Relaxed structures: R-3m GeSb2Te4(0001) on R-3m RbSmS2(0001)

2 cells of GeSb2Te4(0001) on 2 of RbSmS2(0001), with [1-210] along [11-20]; the film is strained by −2.9% and −2.9% in the plane and +3.0% along its normal. The learned potential PET-MAD placed the film on the substrate, for up to three pairs of terminations. DFT then relaxed up to 6 Å on each side of the interface, with the rest of the substrate held and the rest of the film rigid, and the same atoms of each slab alone.

The interface (4 Ge, 6 Rb, 12 S, 8 Sb, 6 Sm and 16 Te atoms), relaxed in r2SCAN+rVV10:
52
Lattice="-2.0691 3.5839 0 -6.2074 -3.5839 0 0 0 64" pbc="T T F"
Rb -4.17 -0.019 6.844
S -6.199 -1.188 8.899
S -2.087 -1.204 8.862
Sm -4.164 -2.402 10.338
Sm -2.056 1.201 10.284
S -4.125 0.01 11.76
S -0.019 -0.009 11.757
Rb -6.207 -1.195 14.054
Rb -2.069 -1.195 14.054
S -4.138 -2.389 16.364
S -2.069 1.195 16.364
Sm -4.138 0 17.87
Sm 0 0 17.87
S -6.207 -1.195 19.376
S -2.069 -1.195 19.376
Rb -4.138 -2.389 21.686
Rb -2.069 1.195 21.686
S -8.258 0.01 23.965
S -4.151 -0.009 23.956
Sm -4.12 2.398 25.447
Sm -6.223 -1.205 25.503
S -2.08 1.187 26.933
S -6.189 1.203 26.962
Rb -4.114 0.01 28.998
Te -6.098 1.241 32.005
Te -1.919 1.263 31.954
Sb -4.003 2.449 33.697
Sb -6.081 -1.139 33.789
Te -8.142 0.06 35.774
Te -3.994 0.065 35.769
Ge -6.061 1.262 37.509
Ge -1.922 1.262 37.509
Te -6.062 -1.128 39.244
Te -3.993 2.456 39.244
Sb -8.131 0.068 41.309
Sb -3.992 0.068 41.309
Te -6.063 1.26 43.059
Te -1.925 1.26 43.059
Te -6.059 -1.129 46.12
Te -3.99 2.454 46.12
Sb -8.13 0.067 47.873
Sb -3.991 0.067 47.873
Te -6.06 1.26 49.941
Te -1.922 1.26 49.941
Ge -6.061 -1.127 51.676
Ge -3.991 2.456 51.676
Te -8.133 0.068 53.378
Te -3.995 0.068 53.378
Sb -6.065 1.261 55.445
Sb -1.927 1.261 55.445
Te -6.064 -1.13 57.195
Te -3.994 2.454 57.195

The strained slab of R-3m GeSb2Te4(0001) alone (4 Ge, 8 Sb and 16 Te atoms), relaxed in r2SCAN+rVV10:
28
Lattice="-2.0691 3.5839 0 -6.2074 -3.5839 0 0 0 38.4" pbc="T T F"
Te -6.077 1.248 6.593
Te -1.939 1.248 6.593
Sb -6.079 -1.142 8.344
Sb -4.01 2.442 8.344
Te -8.141 0.056 10.394
Te -4.003 0.056 10.394
Ge -6.069 1.252 12.118
Ge -1.931 1.252 12.118
Te -6.071 -1.138 13.853
Te -4.002 2.446 13.853
Sb -8.139 0.058 15.918
Sb -4.001 0.058 15.918
Te -6.072 1.25 17.668
Te -1.934 1.25 17.668
Te -6.068 -1.139 20.729
Te -3.998 2.444 20.729
Sb -8.138 0.057 22.483
Sb -4 0.057 22.483
Te -6.069 1.25 24.55
Te -1.931 1.25 24.55
Ge -6.069 -1.138 26.285
Ge -4 2.446 26.285
Te -8.142 0.058 27.987
Te -4.004 0.058 27.987
Sb -6.074 1.251 30.054
Sb -1.936 1.251 30.054
Te -6.072 -1.14 31.804
Te -4.003 2.444 31.804
